Relaxed structures: Ti3Fe8Al

In Ti3Fe8Al, one Ti atom in 9 (next to 1 Al, 12 Fe and 3 Ti) was replaced by Mg, Mn or Ta. All runs used one cell of 36 atoms, in which the atoms and the lattice relaxed.

Mg substituting for Ti (next to 1 Al, 12 Fe and 3 Ti) in Ti3Fe8Al (P3m1), 1 in 9, spin-polarized, relaxed in r2SCAN (doubtful):
{"group": "P31m", "cell": {"a": 8.342, "c": 7.839}, "sites": [["Al", "1a", 0, 0, 0.8782], ["Al", "2b", "1/3", "2/3", 0.8789], ["Fe", "3c", 0, 0.1639, 0.188], ["Fe", "3c", 0, 0.3327, 0.4395], ["Fe", "3c", 0, 0.333, 0.9399], ["Fe", "3c", 0, 0.5008, 0.6916], ["Fe", "6d", 0.1659, 0.8304, 0.6919], ["Fe", "6d", 0.1686, 0.5043, 0.1901], ["Mg", "1a", 0, 0, 0.5066], ["Ti", "2b", "1/3", "2/3", 0.5089], ["Ti", "3c", 0, 0.6672, 0.998], ["Ti", "3c", 0, 0.6688, 0.3804]]}

Mg substituting for Ti (next to 1 Al, 12 Fe and 3 Ti) in Ti3Fe8Al (P3m1), 1 in 9, spin-polarized, relaxed in PBEsol:
{"group": "P31m", "cell": {"a": 8.06, "c": 7.624}, "sites": [["Al", "1a", 0, 0, 0.876], ["Al", "2b", "1/3", "2/3", 0.8803], ["Fe", "3c", 0, 0.1621, 0.188], ["Fe", "3c", 0, 0.333, 0.9417], ["Fe", "3c", 0, 0.3351, 0.4363], ["Fe", "3c", 0, 0.5034, 0.6917], ["Fe", "6d", 0.1647, 0.8285, 0.6917], ["Fe", "6d", 0.1709, 0.505, 0.1901], ["Mg", "1a", 0, 0, 0.5071], ["Ti", "2b", "1/3", "2/3", 0.5142], ["Ti", "3c", 0, 0.6669, 0.0009], ["Ti", "3c", 0, 0.669, 0.3753]]}

Mn substituting for Ti (next to 1 Al, 12 Fe and 3 Ti) in Ti3Fe8Al (P3m1), 1 in 9, spin-polarized, relaxed in r2SCAN (doubtful):
{"group": "P31m", "cell": {"a": 8.327, "c": 7.818}, "sites": [["Al", "1a", 0, 0, 0.8669], ["Al", "2b", "1/3", "2/3", 0.878], ["Fe", "3c", 0, 0.1632, 0.1899], ["Fe", "3c", 0, 0.3317, 0.9404], ["Fe", "3c", 0, 0.3324, 0.4402], ["Fe", "3c", 0, 0.501, 0.6923], ["Fe", "6d", 0.1647, 0.8308, 0.6913], ["Fe", "6d", 0.1687, 0.504, 0.1906], ["Mn", "1a", 0, 0, 0.5004], ["Ti", "2b", "1/3", "2/3", 0.508], ["Ti", "3c", 0, 0.6676, 0.9988], ["Ti", "3c", 0, 0.6738, 0.3833]]}

Mn substituting for Ti (next to 1 Al, 12 Fe and 3 Ti) in Ti3Fe8Al (P3m1), 1 in 9, spin-polarized, relaxed in PBEsol:
{"group": "P31m", "cell": {"a": 8.012, "c": 7.596}, "sites": [["Al", "1a", 0, 0, 0.1299], ["Al", "2b", "1/3", "2/3", 0.1217], ["Fe", "3c", 0, 0.4969, 0.3093], ["Fe", "3c", 0, 0.6659, 0.5639], ["Fe", "3c", 0, 0.6673, 0.0597], ["Fe", "3c", 0, 0.8386, 0.8101], ["Fe", "6d", 0.1625, 0.333, 0.3098], ["Fe", "6d", 0.1715, 0.6657, 0.8091], ["Mn", "1a", 0, 0, 0.4872], ["Ti", "2b", "1/3", "2/3", 0.4867], ["Ti", "3c", 0, 0.3246, 0.622], ["Ti", "3c", 0, 0.3328, 0.9976]]}

Ta substituting for Ti (next to 1 Al, 12 Fe and 3 Ti) in Ti3Fe8Al (P3m1), 1 in 9, spin-polarized, relaxed in r2SCAN (doubtful):
{"group": "P31m", "cell": {"a": 8.343, "c": 7.817}, "sites": [["Al", "1a", 0, 0, 0.8816], ["Al", "2b", "1/3", "2/3", 0.8786], ["Fe", "3c", 0, 0.4984, 0.6912], ["Fe", "3c", 0, 0.6667, 0.4394], ["Fe", "3c", 0, 0.6669, 0.9395], ["Fe", "3c", 0, 0.8362, 0.191], ["Fe", "6d", 0.1649, 0.333, 0.6908], ["Fe", "6d", 0.1698, 0.6671, 0.19], ["Ta", "1a", 0, 0, 0.5081], ["Ti", "2b", "1/3", "2/3", 0.5079], ["Ti", "3c", 0, 0.3338, 0.9976], ["Ti", "3c", 0, 0.3355, 0.3802]]}

Ta substituting for Ti (next to 1 Al, 12 Fe and 3 Ti) in Ti3Fe8Al (P3m1), 1 in 9, spin-polarized, relaxed in PBEsol:
{"group": "P31m", "cell": {"a": 8.041, "c": 7.615}, "sites": [["Al", "1a", 0, 0, 0.8832], ["Al", "2b", "1/3", "2/3", 0.8797], ["Fe", "3c", 0, 0.162, 0.1903], ["Fe", "3c", 0, 0.3337, 0.9403], ["Fe", "3c", 0, 0.3338, 0.4345], ["Fe", "3c", 0, 0.5038, 0.6909], ["Fe", "6d", 0.1634, 0.8296, 0.6913], ["Fe", "6d", 0.1719, 0.5051, 0.19], ["Ta", "1a", 0, 0, 0.5142], ["Ti", "2b", "1/3", "2/3", 0.5159], ["Ti", "3c", 0, 0.6638, 0.3732], ["Ti", "3c", 0, 0.6664, 0.0003]]}
